Relaxed structures from a DFT study of an O vacancy near the interface of Si4O5N2 on Si(001)

They can include metastable forms and reference structures, such as a clean host or a free molecule. Learned potentials proposed many of the starting structures, and made any amorphous part.

A periodic cell (H12N44O107Si308, charge +1, net moment 1 μB), relaxed in HSE06:
471
Lattice="11.5491 11.5491 0 -11.5491 11.5491 0 -0.5436 -0.5228 28.8671" pbc="T T T"
O -0.761 18.819 0.087
O -0.624 7.293 0.159
O -11.165 11.332 0.337
O 3.3 11.325 0.344
O 0.384 11.37 0.345
O -8.246 11.32 0.352
Si -1.256 11.417 0.52
Si 10.293 11.406 0.506
Si -2.245 3.826 0.57
O 5.26 6.038 0.628
Si 4.937 11.241 0.649
Si -6.606 11.266 0.645
Si -2.232 15.419 0.599
O 5.133 17.597 0.597
Si 2.213 3.567 0.658
Si 4.598 7.517 0.706
Si -6.983 7.561 0.652
Si 2.21 15.111 0.677
Si 5.19 14.848 0.822
Si -6.332 14.873 0.845
Si -2.179 18.93 0.946
Si -2.067 7.453 0.995
Si 2.291 7.561 1.036
Si 2.265 19.139 1.027
Si -9.706 11.344 1.142
Si 1.845 11.353 1.143
Si -2.051 13.329 1.818
Si 9.556 13.328 1.823
O -6.026 8.081 1.861
O 5.537 8.07 1.911
Si 9.476 9.548 1.913
Si 1.799 5.513 2.045
Si -1.996 9.576 1.979
Si 5.468 16.804 2.035
Si 1.82 17.077 2.046
Si -6.066 13.026 2.134
Si 5.478 13.018 2.135
Si -6.056 16.797 2.093
Si -2.173 5.516 2.219
Si -9.716 13.38 2.229
Si 1.845 13.38 2.25
Si -6.025 9.669 2.306
Si 5.508 9.668 2.331
Si -2.119 17.073 2.279
Si 1.817 9.412 2.382
Si 1.806 20.965 2.395
Si -3.992 13.27 3.292
Si 7.575 13.269 3.267
Si -0.199 1.856 3.412
Si -4.157 5.606 3.416
Si -0.153 5.552 3.431
Si -3.938 9.645 3.399
Si 7.596 9.651 3.405
Si -0.207 13.428 3.401
Si 3.648 5.568 3.528
Si -0.208 9.45 3.521
Si -4.132 17.139 3.453
Si -0.1 17.104 3.465
Si 3.665 17.117 3.524
Si -0.252 20.969 3.476
Si -7.858 13.288 3.629
Si 3.7 13.277 3.647
Si -7.871 9.569 3.755
Si 3.665 9.572 3.767
Si -4.051 7.605 4.712
Si 7.506 7.61 4.721
Si 7.495 15.2 4.735
Si -0.195 7.492 4.817
Si 11.34 11.427 4.756
Si -3.974 11.472 4.831
Si -0.197 11.454 4.773
Si 7.579 11.488 4.825
Si -4.048 15.189 4.767
Si -0.195 19.05 4.826
Si -0.177 3.698 4.863
Si 3.693 7.518 4.893
Si -7.851 15.238 4.927
Si -0.169 15.244 4.88
Si 3.704 15.239 4.927
Si 3.701 19.067 4.888
Si -7.913 11.459 5.05
Si 3.634 11.457 5.068
Si -2.143 7.529 6.14
Si -2.139 3.699 6.165
Si 1.74 3.683 6.239
Si 1.729 7.531 6.196
Si -5.906 7.557 6.194
Si 5.64 7.552 6.193
Si -9.898 11.428 6.233
Si -5.901 11.426 6.227
Si -2.074 11.442 6.194
Si 5.655 11.424 6.227
Si 9.474 11.442 6.191
Si -5.91 15.221 6.231
Si -2.13 15.245 6.183
Si 1.752 15.229 6.248
Si 5.648 15.222 6.222
Si -2.139 19.08 6.151
Si 1.737 19.088 6.194
Si 1.654 11.446 6.255
Si -2.131 5.627 7.543
Si -2.104 9.477 7.51
Si 1.703 9.48 7.532
Si 9.445 9.482 7.514
Si 1.71 21.03 7.534
Si 1.713 1.773 7.602
Si -5.9 5.627 7.558
Si 1.74 5.626 7.584
Si -5.933 9.483 7.557
Si 5.619 9.481 7.556
Si -5.926 13.313 7.601
Si -2.094 13.335 7.581
Si 1.722 13.33 7.623
Si 5.626 13.315 7.597
Si 9.453 13.341 7.57
Si -5.903 17.176 7.562
Si -2.129 17.177 7.553
Si 1.742 17.179 7.581
Si -0.198 5.632 8.928
Si 3.693 5.633 8.919
Si -7.901 9.499 8.871
Si -4.009 9.492 8.909
Si -0.193 9.488 8.903
Si 3.646 9.498 8.866
Si 7.54 9.491 8.912
Si -7.88 13.297 8.915
Si -4.014 13.306 8.947
Si 3.681 13.301 8.923
Si 7.537 13.307 8.944
Si -0.193 17.183 8.932
Si 3.697 17.183 8.916
Si -0.19 21.039 8.903
Si -0.188 1.781 8.957
Si -4.015 5.631 8.951
Si -0.186 13.329 8.967
Si -4.017 17.179 8.955
Si -0.175 -0.158 10.311
Si -4.025 3.682 10.274
Si -0.175 3.697 10.293
Si -7.891 7.599 10.252
Si -4.017 7.585 10.279
Si -0.175 7.59 10.271
Si 3.657 7.6 10.251
Si 7.532 7.584 10.281
Si -7.891 11.382 10.284
Si -4.024 11.388 10.323
Si -0.174 11.387 10.315
Si 3.661 11.38 10.284
Si 7.526 11.39 10.321
Si -7.869 15.223 10.256
Si -4.027 15.23 10.276
Si -0.174 15.247 10.298
Si 3.685 15.227 10.259
Si -0.173 19.141 10.271
Si -2.111 3.646 11.614
Si 1.77 3.66 11.632
Si -2.087 7.612 11.626
Si -5.967 7.665 11.604
Si 5.581 7.664 11.604
Si -5.953 15.231 11.621
Si -2.111 15.196 11.616
Si 1.773 15.209 11.634
Si 5.6 15.234 11.623
Si -2.085 19.16 11.626
Si 1.745 7.563 11.65
Si -9.786 11.381 11.685
Si -5.984 11.39 11.661
Si -2.092 11.395 11.684
Si 1.764 11.379 11.685
Si 5.567 11.39 11.66
Si 9.458 11.397 11.681
Si 1.747 19.113 11.652
Si -2.064 5.617 12.834
Si -6.009 5.697 12.835
Si 5.538 5.694 12.833
Si -2.064 17.167 12.835
Si 1.757 5.59 12.956
Si -5.985 13.309 13.013
Si 5.567 13.31 13.012
Si 1.758 17.14 12.957
Si -2.103 1.764 13.053
Si 1.747 1.758 13.055
Si -9.746 9.465 13.077
Si -5.933 9.526 13.109
Si -2.101 9.496 13.076
Si 1.802 9.463 13.077
Si 5.617 9.525 13.107
Si 9.45 9.497 13.073
Si -2.103 13.313 13.053
Si 1.75 13.306 13.056
Si -4.032 5.778 14.025
Si -4.033 17.325 14.024
Si -0.21 5.443 14.242
Si -0.21 16.991 14.242
Si 3.698 5.673 14.295
Si 3.699 17.225 14.296
Si -0.182 1.714 14.435
Si -0.151 9.42 14.397
Si -4.067 13.277 14.375
Si -0.181 13.261 14.435
Si 7.483 13.277 14.376
Si -7.875 13.364 14.43
Si 3.677 13.363 14.43
Si -0.151 20.973 14.395
Si -7.836 9.461 14.523
Si 3.714 9.459 14.52
Si -3.994 9.628 14.513
Si 7.557 9.628 14.509
Si -4.219 3.866 15.273
Si -4.221 15.414 15.273
Si -0.122 7.363 15.528
Si -0.119 18.914 15.522
Si -4.016 7.543 15.576
Si 7.533 7.544 15.572
Si 3.607 3.812 15.735
Si 3.609 15.362 15.732
Si -0.266 3.62 15.826
Si -11.734 11.319 15.804
Si -0.183 11.317 15.803
Si 3.737 11.449 15.81
Si -7.817 11.454 15.811
Si -0.266 15.168 15.826
Si -7.807 7.47 15.861
Si 3.743 7.468 15.857
Si -3.932 11.542 16.055
Si 7.619 11.538 16.054
Si -2.486 3.863 16.74
Si -2.486 15.411 16.738
Si -2.065 7.076 16.768
Si -5.929 15.997 16.782
Si 5.621 15.996 16.781
Si -2.062 18.63 16.76
Si -5.762 6.797 16.938
Si 5.788 6.798 16.933
Si 1.698 6.873 16.914
Si 1.695 18.427 16.916
Si -9.804 11.74 17.018
Si 1.75 11.742 17.011
H -9.824 13.24 17.013
H 1.728 13.241 17.001
Si 1.701 4.372 17.056
Si 1.704 15.922 17.052
Si -5.978 11.519 17.312
Si 5.576 11.508 17.311
N -2.265 5.427 17.415
N -2.259 16.979 17.402
Si -1.871 11.512 17.468
Si 9.679 11.512 17.472
O -3.255 2.753 17.756
O -3.257 14.309 17.764
O 1.406 7.831 18.222
O -6.197 10.125 18.207
O 5.362 10.118 18.215
O 1.391 19.389 18.22
O -5.515 15.502 18.327
O 6.036 15.497 18.324
N -1.796 7.636 18.404
O -2.083 10.233 18.443
O 9.476 10.231 18.445
N -5.909 12.901 18.43
N 5.645 12.895 18.422
N -1.785 19.185 18.399
O -1.313 1.109 18.54
O 1.978 3.715 18.544
O -5.256 6.98 18.493
O 6.296 6.984 18.488
O -1.307 12.659 18.533
O 1.988 15.258 18.536
Si 6.897 14.147 18.59
Si -4.655 14.152 18.596
Si -1.862 6.014 18.948
Si -1.849 17.561 18.934
Si 1.851 11.499 19.346
Si -2.167 8.943 19.41
Si -9.707 11.503 19.356
O -0.42 16.998 19.447
Si -2.155 20.488 19.411
O -0.432 5.457 19.465
Si -7.126 9.951 19.549
O -8.131 8.675 19.564
O 3.428 8.67 19.581
Si 4.436 9.945 19.562
N 3.563 11.447 19.614
N -7.994 11.456 19.614
Si 1.821 8.372 19.679
Si 1.813 19.924 19.678
Si -7.016 12.879 19.794
Si 4.541 12.871 19.786
N 1.042 1.493 19.944
Si -4.415 7.076 19.878
N 1.05 13.038 19.937
Si -4.406 18.622 19.869
Si -0.681 1.315 20.039
Si 1.913 3.047 20.024
N -3.752 8.678 20.013
N 7.809 8.672 20.012
N 1.194 9.989 20.03
Si -0.673 12.864 20.031
Si 1.928 14.589 20.015
N -3.073 5.939 20.131
N -10.355 9.992 20.051
O -4.154 13.871 20.101
O 7.402 13.867 20.093
N -3.063 17.481 20.113
N -8.079 14.075 20.577
N 3.485 14.072 20.567
O 1.355 7.109 20.674
O -1.171 9.031 20.739
O 1.356 18.652 20.668
O -1.165 20.578 20.747
Si 0.436 5.716 20.813
O -6.142 9.718 20.807
O 5.427 9.712 20.818
O -3.999 11.255 20.822
O 7.567 11.254 20.819
Si 0.448 17.251 20.797
O -1.403 2.484 20.908
H 6.147 6.844 20.919
H -5.417 6.857 20.925
O -0.919 11.54 20.913
O 10.624 11.539 20.92
O -1.4 14.033 20.899
O 1.312 4.305 20.964
O 1.328 15.848 20.953
Si 7.031 9.75 21.071
Si -4.541 9.751 21.067
Si -0.086 10.185 21.162
Si -4.511 12.744 21.231
Si 7.048 12.742 21.224
Si -0.089 21.738 21.182
N -6.191 12.723 21.346
N 5.37 12.71 21.331
Si -2.544 5.66 21.736
Si -2.534 17.195 21.712
N -0.808 5.9 22.028
N -0.798 17.408 22.012
H -8.652 12.061 22.093
H 2.901 12.076 22.087
Si -7.684 13.16 22.074
Si 3.887 13.158 22.067
O -2.902 4.163 22.227
O -2.918 15.707 22.21
Si -2.297 2.671 22.268
Si -2.298 14.22 22.255
O -3.564 13.217 22.452
O 7.981 13.221 22.451
O -3.479 6.691 22.573
O -4.254 9.27 22.6
O 7.354 9.275 22.604
O -3.454 18.235 22.553
O 0.568 10.339 22.652
O -11.001 10.359 22.682
Si -4.346 7.824 23.32
Si 7.247 7.825 23.311
O -5.933 7.443 23.39
O 5.652 7.485 23.362
O -1.392 2.425 23.577
O 3.985 13.572 23.645
O -1.393 14.007 23.569
H 1.249 4.756 23.71
Si -0.6 6.187 23.715
O -7.622 13.591 23.65
H 1.29 16.337 23.734
Si -0.596 17.715 23.693
O -0.76 19.309 23.99
O -0.747 7.768 24.086
Si 1.021 10.883 24.135
Si -10.542 10.875 24.177
H -4.476 15.879 24.218
N 0.843 5.469 24.299
O 3.244 8.155 24.34
N 0.84 17.022 24.326
H -4.475 4.404 24.355
O -8.343 8.073 24.387
O -9.028 11.462 24.399
O 2.517 11.491 24.364
O -1.905 17.093 24.448
O -1.915 5.571 24.455
O 0.054 0.541 24.64
O 0.045 12.087 24.566
Si -6.848 7.531 24.72
Si 4.705 7.536 24.666
N -3.739 7.783 24.925
Si -7.982 12.598 24.927
Si 3.601 12.578 24.913
Si -1.047 13.206 24.921
N -3.71 19.246 24.924
Si -1.074 1.647 24.951
N -4.492 16.453 25.049
N 0.889 9.501 25.135
N 0.854 21.012 25.147
N -4.439 4.983 25.181
O 4.539 6.004 25.235
Si -3.172 6.125 25.315
Si -3.213 17.585 25.264
Si -0.678 20.278 25.287
O -6.939 6.056 25.421
Si -0.631 8.769 25.36
O 9.768 9.895 25.407
O 4.905 11.769 25.442
O -1.761 9.915 25.47
O -6.617 11.916 25.482
Si -9.375 8.489 25.585
Si 2.203 8.514 25.552
O 9.197 12.436 25.603
O -2.316 12.478 25.614
N -6.183 8.669 25.831
Si 1.334 5.555 25.947
N 5.397 8.545 25.884
O -0.574 2.758 26.002
Si -4.502 8.874 26.043
O -0.484 14.288 25.972
Si -5.903 16.645 25.992
Si 1.323 17.089 25.981
Si 7.092 8.738 26.108
N 7.266 10.49 26.086
N -4.276 10.604 26.062
O -8.578 13.504 26.13
O 3.065 13.508 26.125
Si -5.803 5.164 26.192
O 1.822 7.075 26.191
Si 8.896 10.983 26.245
Si -2.635 11.032 26.265
O 1.76 18.622 26.265
O 2.464 4.479 26.386
O 2.461 16.016 26.398
O -0.807 19.361 26.611
O -0.634 7.923 26.732
O 2.972 9.348 26.69
O -8.608 9.38 26.683
Si 5.918 11.429 26.68
Si -5.592 11.548 26.701
N -6.498 15.208 26.726
N 5.107 15.235 26.802
N -2.675 6.198 26.936
N -2.742 17.497 26.91
N -0.007 5.258 26.991
Si -8.193 14.829 27.006
Si 3.412 14.845 27.008
N -0.027 16.76 27.018
Si 4.46 9.062 27.215
Si -7.099 9.154 27.186
Si -0.393 3.617 27.349
O 6.453 12.823 27.309
Si -0.403 15.114 27.344
O -5.333 17.531 27.256
O -5.24 6.044 27.447
Si -1.084 6.523 27.422
O -4.998 12.951 27.358
Si -1.167 17.986 27.371
O -4.105 8.41 27.554
O 9.244 10.971 27.833
Si -3.912 6.829 27.945
N 5.11 10.497 27.918
N -6.454 10.602 27.897
O -2.316 11.033 27.856
Si 6.077 14.291 27.926
Si -5.489 14.418 27.901
Si -3.964 17.323 28.068
O 0.763 2.869 28.186
O -1.744 15.021 28.235
O 4.4 7.871 28.28
O -7.154 7.954 28.255
O 0.676 14.381 28.273
O -1.632 3.591 28.353
O -4.163 15.438 28.429
O -4.099 3.4 28.464
H 1.252 7.261 28.535
H 1.129 18.835 28.566
N 3.185 14.546 28.721
N -8.331 14.558 28.733

A periodic cell (H12N44O107Si308), relaxed in HSE06:
471
Lattice="11.5491 11.5491 0 -11.5491 11.5491 0 -0.5436 -0.5228 28.8671" pbc="T T T"
O -0.659 18.871 0.15
O -0.634 7.279 0.16
O 0.385 11.361 0.334
O -8.24 11.321 0.351
O 3.295 11.315 0.358
O -11.141 11.37 0.353
Si -1.256 11.434 0.523
Si -2.253 3.838 0.587
O 5.148 6.021 0.628
Si -6.599 11.244 0.633
Si 10.32 11.439 0.553
Si -2.259 15.412 0.559
O 5.143 17.575 0.614
Si 2.195 3.562 0.661
Si -6.976 7.537 0.678
Si 4.568 7.524 0.707
Si 4.931 11.23 0.662
Si 2.195 15.116 0.661
Si -6.367 14.835 0.832
Si 5.183 14.83 0.83
Si -2.135 19.109 0.902
Si -2.074 7.452 0.999
Si 2.273 19.139 1.037
Si 2.267 7.582 1.054
Si 1.836 11.355 1.148
Si -9.688 11.359 1.157
Si -1.986 13.363 1.826
Si 9.569 13.353 1.843
O -5.997 8.07 1.864
O 5.547 8.062 1.892
Si 1.784 5.518 2.046
Si -1.996 9.583 1.972
Si 9.561 9.613 1.996
Si 1.784 17.08 2.036
Si -6.063 13.006 2.14
Si 5.48 13.005 2.146
Si -6.091 16.775 2.067
Si 5.458 16.781 2.052
Si -2.183 5.525 2.233
Si 1.84 13.386 2.246
Si -2.222 17.152 2.15
Si -6.015 9.661 2.302
Si 5.522 9.654 2.329
Si -9.698 13.388 2.254
Si 1.808 9.425 2.403
Si 1.821 20.973 2.401
Si -3.966 13.277 3.268
Si 7.58 13.273 3.276
Si -0.185 1.868 3.431
Si -4.168 5.606 3.429
Si -0.16 5.559 3.439
Si -3.932 9.652 3.399
Si 7.613 9.658 3.41
Si -0.197 13.42 3.42
Si -0.193 17.142 3.388
Si -4.162 17.159 3.42
Si 3.635 5.556 3.526
Si -0.219 9.459 3.531
Si 3.636 17.111 3.518
Si -0.203 21.011 3.537
Si -7.841 13.277 3.647
Si 3.696 13.276 3.644
Si -7.857 9.567 3.756
Si 3.674 9.566 3.768
Si -4.056 7.611 4.715
Si 7.494 7.611 4.715
Si -4.049 15.204 4.737
Si 7.492 15.201 4.745
Si -0.201 7.5 4.823
Si -3.968 11.488 4.821
Si -0.191 11.458 4.79
Si 7.578 11.49 4.833
Si 11.365 11.457 4.798
Si -0.193 15.283 4.839
Si -0.201 19.049 4.817
Si -0.175 3.709 4.876
Si 3.689 7.51 4.891
Si -7.851 15.236 4.933
Si 3.693 15.239 4.925
Si 3.696 19.062 4.885
Si -7.908 11.451 5.064
Si 3.635 11.454 5.067
Si -2.148 7.533 6.144
Si -2.147 19.084 6.142
Si -2.14 3.702 6.173
Si 1.744 3.686 6.249
Si 1.727 7.535 6.197
Si -5.912 7.559 6.193
Si 5.636 7.56 6.193
Si -5.89 11.43 6.226
Si -2.076 11.448 6.196
Si 5.653 11.432 6.232
Si 9.475 11.448 6.2
Si -5.902 15.229 6.221
Si 1.728 15.248 6.225
Si 5.638 15.226 6.223
Si -2.139 15.255 6.165
Si 1.73 19.084 6.189
Si -9.882 11.44 6.264
Si 1.659 11.442 6.261
Si -2.133 5.631 7.547
Si -2.108 9.483 7.512
Si 1.704 9.48 7.539
Si 9.442 9.482 7.513
Si -2.133 17.182 7.545
Si 1.706 21.026 7.537
Si 1.721 1.784 7.622
Si -5.903 5.63 7.559
Si 1.742 5.631 7.588
Si -5.933 9.486 7.556
Si 5.614 9.486 7.557
Si -5.923 13.322 7.596
Si -2.098 13.347 7.573
Si 1.711 13.345 7.607
Si 5.62 13.322 7.6
Si 9.45 13.345 7.579
Si -5.902 17.181 7.559
Si 1.741 17.182 7.58
Si -0.198 5.635 8.93
Si 3.697 5.638 8.919
Si -7.903 9.5 8.87
Si -4.012 9.494 8.911
Si -0.195 9.49 8.904
Si 3.645 9.502 8.871
Si 7.537 9.494 8.912
Si -7.869 13.307 8.922
Si -4.014 13.313 8.945
Si 3.669 13.312 8.916
Si 7.531 13.312 8.947
Si -0.198 17.186 8.927
Si 3.694 17.186 8.917
Si -0.194 21.039 8.904
Si -0.189 1.783 8.964
Si -4.018 5.634 8.953
Si -0.191 13.335 8.96
Si -4.016 17.184 8.952
Si -0.177 -0.158 10.313
Si -4.028 3.686 10.277
Si -0.176 3.7 10.296
Si -7.891 7.602 10.252
Si -4.019 7.587 10.28
Si -0.176 7.593 10.272
Si 3.658 7.603 10.254
Si 7.531 7.587 10.281
Si -7.89 11.385 10.283
Si -4.025 11.394 10.32
Si -0.177 11.393 10.311
Si 3.654 11.389 10.28
Si 7.522 11.393 10.322
Si -7.865 15.231 10.261
Si -4.027 15.235 10.276
Si 3.682 15.231 10.26
Si -0.176 15.251 10.294
Si -0.176 19.142 10.271
Si -2.113 3.649 11.615
Si 1.771 3.664 11.634
Si -2.088 7.613 11.626
Si -5.969 7.666 11.605
Si 5.581 7.667 11.606
Si -5.951 15.237 11.625
Si -2.112 15.199 11.614
Si 1.77 15.213 11.633
Si 5.597 15.237 11.624
Si -2.087 19.162 11.627
Si 1.745 7.565 11.651
Si -9.787 11.383 11.684
Si -5.984 11.393 11.66
Si -2.094 11.399 11.681
Si 1.76 11.383 11.684
Si 5.561 11.395 11.658
Si 9.454 11.398 11.682
Si 1.745 19.115 11.65
Si -2.066 5.62 12.835
Si -6.011 5.699 12.837
Si 5.538 5.699 12.838
Si -2.065 17.168 12.836
Si 1.757 5.594 12.957
Si -5.985 13.312 13.013
Si 5.564 13.313 13.013
Si 1.757 17.143 12.957
Si -2.105 1.766 13.052
Si 1.747 1.76 13.055
Si -9.748 9.466 13.076
Si -5.934 9.527 13.109
Si -2.102 9.499 13.073
Si 1.801 9.466 13.075
Si 5.614 9.529 13.107
Si 9.447 9.499 13.074
Si -2.104 13.316 13.052
Si 1.746 13.31 13.054
Si -4.033 5.78 14.027
Si -4.033 17.328 14.027
Si -0.212 5.444 14.242
Si -0.21 16.993 14.242
Si 3.697 5.676 14.298
Si 3.697 17.226 14.298
Si -0.183 1.714 14.434
Si -0.153 9.422 14.394
Si -4.067 13.278 14.375
Si -0.183 13.263 14.435
Si 7.481 13.279 14.375
Si -7.875 13.365 14.43
Si 3.673 13.366 14.429
Si -0.152 20.973 14.396
Si -7.837 9.461 14.522
Si 3.711 9.461 14.521
Si -3.994 9.628 14.511
Si 7.554 9.63 14.511
Si -4.221 3.867 15.273
Si -4.22 15.416 15.273
Si -0.123 7.365 15.525
Si -0.121 18.915 15.523
Si -4.016 7.545 15.578
Si 7.533 7.545 15.575
Si 3.607 3.813 15.735
Si 3.606 15.363 15.734
Si -0.267 3.62 15.825
Si -11.735 11.32 15.803
Si -0.187 11.317 15.802
Si -7.818 11.452 15.809
Si 3.73 11.453 15.807
Si -0.265 15.169 15.826
Si -7.807 7.47 15.863
Si 3.742 7.471 15.861
Si -3.932 11.54 16.052
Si 7.617 11.542 16.052
Si -2.486 3.864 16.739
Si -2.484 15.412 16.737
Si -2.063 7.078 16.768
Si -5.928 15.995 16.783
Si 5.619 15.997 16.782
Si -2.062 18.627 16.763
Si -5.761 6.797 16.94
Si 5.788 6.796 16.936
Si 1.694 6.877 16.915
Si 1.695 18.426 16.917
Si -9.804 11.741 17.015
Si 1.744 11.74 17.013
H -9.824 13.241 17.008
H 1.723 13.239 17.007
Si 1.701 4.373 17.054
Si 1.703 15.921 17.057
Si -5.977 11.514 17.307
Si 5.57 11.516 17.306
N -2.258 5.428 17.411
N -2.256 16.977 17.407
Si -1.872 11.51 17.47
Si 9.678 11.516 17.47
O -3.259 2.757 17.756
O -3.254 14.305 17.755
O 1.391 7.834 18.222
O -6.192 10.12 18.205
O 5.354 10.121 18.201
O 1.392 19.386 18.221
O -5.511 15.497 18.326
O 6.034 15.499 18.326
N -1.789 7.634 18.405
O -2.083 10.23 18.445
O 9.473 10.233 18.441
N -5.907 12.898 18.42
N 5.638 12.899 18.42
N -1.786 19.185 18.398
O -1.312 1.117 18.533
O 1.978 3.711 18.539
O -5.249 6.975 18.494
O 6.299 6.975 18.489
O -1.308 12.657 18.532
O 1.987 15.258 18.542
Si -4.651 14.145 18.59
Si 6.893 14.148 18.59
Si -1.852 6.011 18.946
Si -1.849 17.562 18.941
Si 1.844 11.5 19.35
Si -2.163 8.939 19.414
Si -9.704 11.501 19.352
Si -2.162 20.489 19.407
O -0.422 5.453 19.461
Si -7.122 9.948 19.549
Si 4.427 9.947 19.546
O -0.419 17.005 19.457
O -8.129 8.673 19.562
O 3.42 8.672 19.561
N 3.557 11.45 19.606
N -7.99 11.452 19.607
Si 1.815 8.373 19.678
Si 1.815 19.923 19.678
Si -7.012 12.875 19.786
Si 4.534 12.873 19.787
N 1.044 1.491 19.941
Si -4.406 7.066 19.879
N 1.047 13.038 19.938
Si -4.406 18.617 19.873
Si -0.681 1.317 20.034
Si 1.921 3.043 20.02
N -3.747 8.668 20.015
N 7.803 8.671 20.004
N -10.356 9.991 20.042
N 1.193 9.99 20.041
Si -0.677 12.864 20.032
Si 1.924 14.59 20.023
N -3.062 5.927 20.126
O -4.142 13.855 20.089
O 7.4 13.862 20.09
N -3.061 17.481 20.119
N -8.07 14.074 20.565
N 3.48 14.069 20.576
O 1.359 7.105 20.672
O -1.168 9.029 20.744
O 1.36 18.654 20.671
O -1.168 20.575 20.739
Si 0.444 5.709 20.812
O -6.137 9.711 20.806
O 5.415 9.711 20.801
O -3.993 11.244 20.827
O 7.559 11.247 20.809
Si 0.445 17.258 20.81
O -1.399 2.478 20.916
H -5.407 6.84 20.925
H 6.141 6.843 20.918
O -0.926 11.537 20.908
O 10.615 11.533 20.898
O -1.398 14.032 20.899
O 1.324 4.302 20.96
O 1.324 15.85 20.959
Si -4.536 9.74 21.074
Si 7.017 9.743 21.063
Si -0.089 10.188 21.174
Si -4.503 12.736 21.226
Si 7.043 12.733 21.219
Si -0.094 21.737 21.169
N -6.182 12.718 21.331
N 5.365 12.704 21.328
Si -2.531 5.645 21.731
Si -2.535 17.201 21.726
N -0.797 5.882 22.028
N -0.797 17.429 22.025
H -8.643 12.066 22.081
H 2.897 12.065 22.087
Si 3.885 13.146 22.074
Si -7.669 13.161 22.067
O -2.902 4.152 22.223
O -2.905 15.704 22.207
Si -2.301 2.659 22.274
Si -2.293 14.217 22.262
O -3.562 13.215 22.447
O 7.974 13.21 22.447
O -3.471 18.237 22.546
O -3.457 6.684 22.56
O -4.245 9.255 22.603
O 7.313 9.265 22.592
O -11.008 10.37 22.661
O 0.556 10.36 22.665
Si -4.326 7.804 23.319
Si 7.214 7.816 23.311
O -5.909 7.411 23.375
O 5.625 7.45 23.373
O -1.416 2.408 23.593
O -7.592 13.589 23.639
O -1.384 13.978 23.567
H 1.29 4.777 23.711
Si -0.594 6.168 23.72
O 3.994 13.545 23.654
H 1.262 16.263 23.727
Si -0.588 17.691 23.718
O -0.756 7.749 24.08
O -0.747 19.266 24.104
Si -10.546 10.884 24.156
Si 1.019 10.879 24.159
H -4.472 4.375 24.347
N 0.849 5.458 24.311
O -8.308 8.072 24.34
N 0.856 16.984 24.307
O 3.234 8.086 24.362
O -9.053 11.506 24.362
O 2.527 11.468 24.374
H -4.464 15.885 24.379
O -1.906 17.054 24.435
O -1.907 5.541 24.453
O 0.024 0.521 24.638
O 0.062 12.092 24.615
Si -6.832 7.495 24.7
Si 4.713 7.503 24.708
N -3.723 7.745 24.922
Si 3.618 12.549 24.925
Si -7.966 12.591 24.91
Si -1.055 13.203 24.942
N -3.726 19.271 24.901
Si -1.099 1.625 24.966
N 0.883 9.476 25.128
N 0.897 21.018 25.107
N -4.432 4.945 25.178
N -4.421 16.479 25.194
Si -3.166 6.088 25.317
Si -3.156 17.628 25.293
O -6.932 6.014 25.389
O 4.621 6.007 25.36
Si -0.64 8.749 25.356
O -6.648 11.798 25.417
O 4.933 11.752 25.448
Si -0.617 20.286 25.36
Si -9.342 8.48 25.54
O -1.761 9.901 25.47
O 9.797 9.873 25.475
Si 2.194 8.487 25.559
O 9.179 12.406 25.624
O -2.327 12.454 25.61
N -6.173 8.608 25.834
N 5.374 8.581 25.877
O -0.596 2.736 26.015
Si 1.34 5.536 25.963
Si -4.493 8.828 26.04
N -4.28 10.55 26.037
O -0.536 14.315 25.983
Si 1.348 17.076 25.959
O -8.495 13.509 26.131
O 3.076 13.475 26.136
Si -5.802 5.132 26.182
O 1.807 7.06 26.223
Si 7.076 8.689 26.151
N 7.286 10.437 26.171
Si -5.797 16.702 26.184
O 1.826 18.598 26.202
Si -2.65 11.011 26.265
Si 8.906 10.957 26.297
O 2.471 4.463 26.389
O 2.47 15.987 26.385
O -0.65 7.898 26.724
O -8.592 9.35 26.662
O 2.946 9.351 26.686
Si 5.933 11.402 26.701
Si -5.633 11.459 26.655
O -0.597 19.47 26.747
N -6.451 15.237 26.811
N 5.108 15.208 26.804
N -2.676 6.16 26.939
N -2.671 17.793 26.913
N -0.006 5.234 26.999
Si -8.142 14.844 27.016
Si 3.412 14.821 27.012
N -0.004 16.799 27.001
Si -7.098 9.088 27.186
Si 4.434 9.07 27.209
O -5.097 12.843 27.299
O 6.464 12.803 27.325
Si -0.404 15.16 27.347
Si -0.411 3.599 27.36
O -5.242 6.016 27.434
Si -1.087 6.499 27.425
O -5.242 17.607 27.423
Si -1.081 18.072 27.42
O -4.096 8.375 27.553
Si -3.964 18.58 27.773
Si -3.914 6.794 27.946
N -6.459 10.53 27.887
N 5.091 10.492 27.93
O -2.332 11.02 27.858
O 9.256 10.976 27.883
Si -5.486 14.298 27.933
Si 6.074 14.27 27.936
O 0.71 2.831 28.218
O -7.17 7.891 28.249
O 0.702 14.391 28.226
O -1.662 3.61 28.349
O 4.372 7.881 28.28
O -1.682 15.152 28.298
O -4.116 3.392 28.492
O -4.129 14.964 28.483
H 1.212 18.849 28.546
H 1.222 7.29 28.557
N -8.366 14.545 28.731
N 3.184 14.536 28.729
